Relaxed surfaces of RbBa2La18Cu32Au6 (R-3m)

Miller indices refer to the conventional cell with roughly a = 4.4 Å, c = 245.9 Å. A slab's termination, or an adsorbate's site, needn't be the most stable one. Unless it was free, the lattice is the bulk crystal's, which may come from another functional.

A (0001) slab with Ba2Cu26La12 beyond the crystal's formula (6 Au, 4 Ba, 58 Cu, 30 La and 1 Rb atoms), relaxed in r2SCAN:
99
Lattice="4.3889 0 0 -2.1945 3.8009 0 0 0 146.8861" pbc="T T F"
Ba 0 0 7.707
Cu 2.194 1.267 9.771
Cu 0 2.534 9.771
La 0 0 11.638
Cu 2.194 1.267 13.514
Cu 0 2.534 13.514
La 0 0 15.394
Cu 2.194 1.267 17.273
Cu 0 2.534 17.273
La 0 0 19.159
Cu 2.194 1.267 21.048
Cu 0 2.534 21.048
La 0 0 22.928
Cu 2.194 1.267 24.813
Cu 0 2.534 24.812
La 0 0 26.7
Cu 2.194 1.267 28.584
Cu 0 2.534 28.584
La 0 0 30.467
Cu 2.194 1.267 32.35
Cu 0 2.534 32.35
La 0 0 34.236
Cu 2.194 1.267 36.121
Cu 0 2.534 36.121
La 0 0 38.005
Cu 2.194 1.267 39.888
Cu 0 2.534 39.888
La 0 0 41.774
Cu 2.194 1.267 43.66
Cu 0 2.534 43.66
La 0 0 45.545
Cu 2.194 1.267 47.428
Cu 0 2.534 47.429
La 0 0 49.313
Cu 2.194 1.267 51.203
Cu 0 2.534 51.203
La 0 0 53.089
Cu 2.194 1.267 54.973
Cu 0 2.534 54.965
La 0 0 56.849
Cu 2.194 1.267 58.858
Au 0 2.534 58.859
La 0 0 60.865
Cu 2.194 1.267 62.847
Au 0 2.534 62.885
La 0 0 64.853
Au 2.194 1.267 66.843
Cu 0 2.534 66.831
Ba 0 0 69.029
Rb 2.194 1.267 73.443
Ba 0 2.534 77.857
Au 2.194 1.267 80.043
Cu 0 0 80.056
La 0 2.534 82.033
Au 0 0 84.001
Cu 2.194 1.267 84.039
La 0 2.534 86.022
Au 0 0 88.027
Cu 2.194 1.267 88.028
La 0 2.534 90.037
Cu 0 0 91.921
Cu 2.194 1.267 91.913
La 0 2.534 93.797
Cu 0 0 95.683
Cu 2.194 1.267 95.683
La 0 2.534 97.573
Cu 0 0 99.458
Cu 2.194 1.267 99.458
La 0 2.534 101.341
Cu 0 0 103.226
Cu 2.194 1.267 103.226
La 0 2.534 105.112
Cu 0 0 106.998
Cu 2.194 1.267 106.998
La 0 2.534 108.881
Cu 0 0 110.765
Cu 2.194 1.267 110.765
La 0 2.534 112.65
Cu 0 0 114.536
Cu 2.194 1.267 114.536
La 0 2.534 116.419
Cu 0 0 118.302
Cu 2.194 1.267 118.302
La 0 2.534 120.186
Cu 0 0 122.074
Cu 2.194 1.267 122.074
La 0 2.534 123.958
Cu 0 0 125.838
Cu 2.194 1.267 125.838
La 0 2.534 127.727
Cu 0 0 129.613
Cu 2.194 1.267 129.613
La 0 2.534 131.492
Cu 0 0 133.372
Cu 2.194 1.267 133.372
La 0 2.534 135.248
Cu 0 0 137.115
Cu 2.194 1.267 137.115
Ba 0 2.534 139.179

A (0001) slab with Ba2Cu22La10 beyond the crystal's formula (6 Au, 4 Ba, 54 Cu, 28 La and 1 Rb atoms), relaxed in r2SCAN:
93
Lattice="4.3889 0 0 -2.1945 3.8009 0 0 0 139.3635" pbc="T T F"
Ba 0 0 7.735
Cu 2.194 1.267 9.803
Cu 0 2.534 9.803
La 0 0 11.667
Cu 2.194 1.267 13.542
Cu 0 2.534 13.542
La 0 0 15.425
Cu 2.194 1.267 17.306
Cu 0 2.534 17.306
La 0 0 19.193
Cu 2.194 1.267 21.084
Cu 0 2.534 21.084
La 0 0 22.965
Cu 2.194 1.267 24.851
Cu 0 2.534 24.851
La 0 0 26.74
Cu 2.194 1.267 28.624
Cu 0 2.534 28.624
La 0 0 30.51
Cu 2.194 1.267 32.394
Cu 0 2.534 32.394
La 0 0 34.282
Cu 2.194 1.267 36.166
Cu 0 2.534 36.166
La 0 0 38.051
Cu 2.194 1.267 39.937
Cu 0 2.534 39.937
La 0 0 41.823
Cu 2.194 1.267 43.707
Cu 0 2.534 43.707
La 0 0 45.591
Cu 2.194 1.267 47.48
Cu 0 2.534 47.48
La 0 0 49.366
Cu 0 2.534 51.243
Cu 2.194 1.267 51.251
La 0 0 53.125
Cu 2.194 1.267 55.137
Au 0 2.534 55.133
La 0 0 57.14
Cu 2.194 1.267 59.123
Au 0 2.534 59.158
La 0 0 61.126
Au 2.194 1.267 63.111
Cu 0 2.534 63.108
Ba 0 0 65.299
Rb 2.194 1.267 69.682
Ba 0 2.534 74.065
Cu 0 0 76.255
Au 2.194 1.267 76.253
La 0 2.534 78.238
Au 0 0 80.206
Cu 2.194 1.267 80.241
La 0 2.534 82.224
Au 0 0 84.23
Cu 2.194 1.267 84.227
La 0 2.534 86.239
Cu 0 0 88.121
Cu 2.194 1.267 88.113
La 0 2.534 89.997
Cu 0 0 91.884
Cu 2.194 1.267 91.883
La 0 2.534 93.772
Cu 0 0 95.656
Cu 2.194 1.267 95.656
La 0 2.534 97.54
Cu 0 0 99.426
Cu 2.194 1.267 99.427
La 0 2.534 101.312
Cu 0 0 103.197
Cu 2.194 1.267 103.198
La 0 2.534 105.082
Cu 0 0 106.969
Cu 2.194 1.267 106.97
La 0 2.534 108.853
Cu 0 0 110.739
Cu 2.194 1.267 110.739
La 0 2.534 112.624
Cu 0 0 114.512
Cu 2.194 1.267 114.512
La 0 2.534 116.399
Cu 0 0 118.28
Cu 2.194 1.267 118.28
La 0 2.534 120.17
Cu 0 0 122.058
Cu 2.194 1.267 122.058
La 0 2.534 123.938
Cu 0 0 125.822
Cu 2.194 1.267 125.822
La 0 2.534 127.696
Cu 0 0 129.56
Cu 2.194 1.267 129.56
Ba 0 2.534 131.628

A (0001) slab with Ba2Cu18La8 beyond the crystal's formula (6 Au, 4 Ba, 50 Cu, 26 La and 1 Rb atoms), relaxed in r2SCAN:
87
Lattice="4.3889 0 0 -2.1945 3.8009 0 0 0 131.8066" pbc="T T F"
Ba 0 0 7.744
Cu 2.194 1.267 9.809
Cu 0 2.534 9.809
La 0 0 11.674
Cu 2.194 1.267 13.546
Cu 0 2.534 13.547
La 0 0 15.43
Cu 2.194 1.267 17.309
Cu 0 2.534 17.309
La 0 0 19.196
Cu 2.194 1.267 21.086
Cu 0 2.534 21.087
La 0 0 22.966
Cu 2.194 1.267 24.852
Cu 0 2.534 24.852
La 0 0 26.74
Cu 2.194 1.267 28.624
Cu 0 2.534 28.624
La 0 0 30.509
Cu 2.194 1.267 32.39
Cu 0 2.534 32.391
La 0 0 34.277
Cu 2.194 1.267 36.163
Cu 0 2.534 36.163
La 0 0 38.047
Cu 2.194 1.267 39.929
Cu 0 2.534 39.93
La 0 0 41.813
Cu 2.194 1.267 43.702
Cu 0 2.534 43.702
La 0 0 45.586
Cu 2.194 1.267 47.469
Cu 0 2.534 47.462
La 0 0 49.343
Cu 2.194 1.267 51.355
Au 0 2.534 51.35
La 0 0 53.355
Cu 2.194 1.267 55.337
Au 0 2.534 55.372
La 0 0 57.339
Au 2.194 1.267 59.321
Cu 0 2.534 59.323
Ba 0 0 61.509
Rb 2.194 1.267 65.903
Ba 0 2.534 70.298
Cu 0 0 72.484
Au 2.194 1.267 72.486
La 0 2.534 74.468
Au 0 0 76.435
Cu 2.194 1.267 76.47
La 0 2.534 78.451
Au 0 0 80.457
Cu 2.194 1.267 80.452
La 0 2.534 82.464
Cu 0 0 84.345
Cu 2.194 1.267 84.337
La 0 2.534 86.22
Cu 0 0 88.105
Cu 2.194 1.267 88.104
La 0 2.534 89.994
Cu 0 0 91.877
Cu 2.194 1.267 91.877
La 0 2.534 93.76
Cu 0 0 95.644
Cu 2.194 1.267 95.644
La 0 2.534 97.529
Cu 0 0 99.416
Cu 2.194 1.267 99.416
La 0 2.534 101.298
Cu 0 0 103.182
Cu 2.194 1.267 103.183
La 0 2.534 105.067
Cu 0 0 106.955
Cu 2.194 1.267 106.955
La 0 2.534 108.84
Cu 0 0 110.72
Cu 2.194 1.267 110.72
La 0 2.534 112.61
Cu 0 0 114.497
Cu 2.194 1.267 114.497
La 0 2.534 116.377
Cu 0 0 118.26
Cu 2.194 1.267 118.26
La 0 2.534 120.133
Cu 0 0 121.998
Cu 2.194 1.267 121.997
Ba 0 2.534 124.063

A (0001) slab (12 Au, 4 Ba, 64 Cu, 36 La and 2 Rb atoms), relaxed in r2SCAN:
118
Lattice="4.3889 0 0 0 7.6019 0 0 0 97.8898" pbc="T T F"
Rb 0 0.21 8.201
Ba 0 5.027 12.273
Ba 2.194 1.215 12.356
Cu 0 2.487 14.48
Au 2.194 3.758 14.459
Cu 2.194 6.283 14.471
Au 0 7.546 14.496
La 0 5.013 16.447
La 2.194 1.222 16.462
Au 0 2.483 18.429
Au 2.194 6.282 18.416
Cu 2.194 3.751 18.469
Cu 0 7.551 18.472
La 2.194 1.214 20.444
La 0 5.018 20.439
Au 0 2.482 22.444
Cu 2.194 3.75 22.429
Au 2.194 6.282 22.445
Cu 0 7.551 22.433
La 2.194 1.216 24.448
La 0 5.017 24.447
Cu 0 2.485 26.334
Cu 2.194 3.754 26.326
Cu 2.194 6.286 26.333
Cu 0 7.555 26.326
La 2.194 1.222 28.211
La 0 5.023 28.211
Cu 0 2.491 30.093
Cu 2.194 3.76 30.092
Cu 2.194 6.292 30.093
Cu 0 7.561 30.092
La 2.194 1.229 31.983
La 0 5.03 31.983
Cu 0 2.498 33.867
Cu 2.194 3.767 33.867
Cu 2.194 6.299 33.867
Cu 0 7.568 33.867
La 2.194 1.236 35.75
La 0 5.037 35.75
Cu 0 2.506 37.634
Cu 2.194 3.775 37.634
Cu 2.194 6.307 37.634
Cu 0 7.576 37.634
La 2.194 1.244 39.52
La 0 5.045 39.52
Cu 0 2.515 41.406
Cu 2.194 3.784 41.406
Cu 2.194 6.315 41.406
Cu 0 7.585 41.406
La 2.194 1.253 43.29
La 0 5.054 43.29
Cu 0 2.524 45.175
Cu 2.194 3.793 45.175
Cu 2.194 6.324 45.175
Cu 0 7.594 45.175
La 2.194 1.262 47.06
La 0 5.063 47.06
Cu 0 0.001 48.945
Cu 0 2.533 48.945
Cu 2.194 3.802 48.945
Cu 2.194 6.334 48.945
La 2.194 1.272 50.83
La 0 5.073 50.83
Cu 0 0.01 52.715
Cu 0 2.542 52.715
Cu 2.194 3.811 52.715
Cu 2.194 6.343 52.715
La 2.194 1.281 54.6
La 0 5.082 54.6
Cu 0 0.019 56.484
Cu 0 2.551 56.484
Cu 2.194 3.82 56.484
Cu 2.194 6.352 56.484
La 2.194 1.29 58.37
La 0 5.091 58.37
Cu 0 0.028 60.255
Cu 0 2.56 60.256
Cu 2.194 3.829 60.255
Cu 2.194 6.361 60.256
La 2.194 1.298 62.14
La 0 5.099 62.14
Cu 0 0.036 64.022
Cu 0 2.567 64.023
Cu 2.194 3.837 64.022
Cu 2.194 6.368 64.023
La 2.194 1.305 65.906
La 0 5.106 65.906
Cu 0 0.043 67.796
Cu 0 2.575 67.798
Cu 2.194 3.844 67.797
Cu 2.194 6.376 67.798
La 2.194 1.312 69.679
La 0 5.113 69.679
Cu 0 0.049 71.556
Cu 0 2.581 71.564
Cu 2.194 3.85 71.557
Cu 2.194 6.382 71.563
La 2.194 1.318 73.442
La 0 5.119 73.442
Au 0 0.052 75.445
Au 2.194 3.854 75.445
Cu 0 2.585 75.457
Cu 2.194 6.386 75.461
La 2.194 1.32 77.446
La 0 5.118 77.451
Cu 0 2.585 79.418
Cu 2.194 6.385 79.42
Au 0 0.051 79.461
Au 2.194 3.854 79.473
La 2.194 1.312 81.428
La 0 5.123 81.443
Cu 0 0.047 83.41
Au 0 2.59 83.394
Cu 2.194 3.853 83.419
Au 2.194 6.378 83.431
Ba 2.194 1.319 85.534
Ba 0 5.109 85.617
Rb 0 2.324 89.689

A (0001) slab with Au6Ba4Cu14La8Rb beyond the crystal's formula (12 Au, 6 Ba, 46 Cu, 26 La and 2 Rb atoms), relaxed in r2SCAN:
92
Lattice="4.3889 0 0 -2.1945 3.8009 0 0 0 145.9626" pbc="T T F"
Ba 0 0 7.688
Cu 2.194 1.267 9.756
Cu 0 2.534 9.756
La 0 0 11.623
Cu 2.194 1.267 13.493
Cu 0 2.534 13.485
La 0 0 15.366
Cu 2.194 1.267 17.379
Au 0 2.534 17.364
La 0 0 19.372
Cu 2.194 1.267 21.351
Au 0 2.534 21.393
La 0 0 23.355
Au 2.194 1.267 25.336
Cu 0 2.534 25.335
Ba 0 0 27.522
Rb 2.194 1.267 31.908
Ba 0 2.534 36.295
Cu 0 0 38.481
Au 2.194 1.267 38.48
La 0 2.534 40.462
Au 0 0 42.427
Cu 2.194 1.267 42.468
La 0 2.534 44.446
Cu 2.194 1.267 46.442
Au 0 0 46.454
La 0 2.534 48.458
Cu 0 0 50.341
Cu 2.194 1.267 50.334
La 0 2.534 52.218
Cu 0 0 54.105
Cu 2.194 1.267 54.104
La 0 2.534 55.996
Cu 0 0 57.881
Cu 2.194 1.267 57.881
La 0 2.534 59.767
Cu 0 0 61.654
Cu 2.194 1.267 61.655
La 0 2.534 63.543
Cu 0 0 65.431
Cu 2.194 1.267 65.431
La 0 2.534 67.317
Cu 0 0 69.206
Cu 2.194 1.267 69.206
La 0 2.534 71.093
Cu 0 0 72.981
Cu 2.194 1.267 72.981
La 0 2.534 74.869
Cu 0 0 76.757
Cu 2.194 1.267 76.757
La 0 2.534 78.645
Cu 0 0 80.532
Cu 2.194 1.267 80.532
La 0 2.534 82.42
Cu 0 0 84.308
Cu 2.194 1.267 84.308
La 0 2.534 86.196
Cu 0 0 88.081
Cu 2.194 1.267 88.081
La 0 2.534 89.967
Cu 0 0 91.858
Cu 2.194 1.267 91.858
La 0 2.534 93.744
Cu 0 0 95.629
Cu 2.194 1.267 95.622
La 0 2.534 97.504
Cu 0 0 99.521
Au 2.194 1.267 99.509
La 0 2.534 101.517
Cu 0 0 103.495
Au 2.194 1.267 103.536
La 0 2.534 105.5
Au 0 0 107.483
Cu 2.194 1.267 107.481
Ba 0 2.534 109.667
Rb 0 0 114.054
Ba 2.194 1.267 118.44
Au 0 0 120.626
Cu 0 2.534 120.628
La 2.194 1.267 122.608
Cu 0 0 124.612
Au 0 2.534 124.569
La 2.194 1.267 126.59
Cu 0 0 128.584
Au 0 2.534 128.598
La 2.194 1.267 130.597
Cu 0 0 132.47
Cu 0 2.534 132.477
La 2.194 1.267 134.339
Cu 0 0 136.207
Cu 0 2.534 136.207
Ba 2.194 1.267 138.274
